Relaxed crystal structures

LiBi (P4/mmm), relaxed in LDA:
{"group": "P4/mmm", "cell": {"a": 3.287, "c": 4.124}, "sites": [["Li", "1a", 0, 0, 0], ["Bi", "1d", 0.5, 0.5, 0.5]]}

TaRh3 (Pm-3m), relaxed in revTPSS:
{"group": "Pm-3m", "cell": {"a": 3.848}, "sites": [["Ta", "1a", 0, 0, 0], ["Rh", "3c", 0, 0.5, 0.5]]}
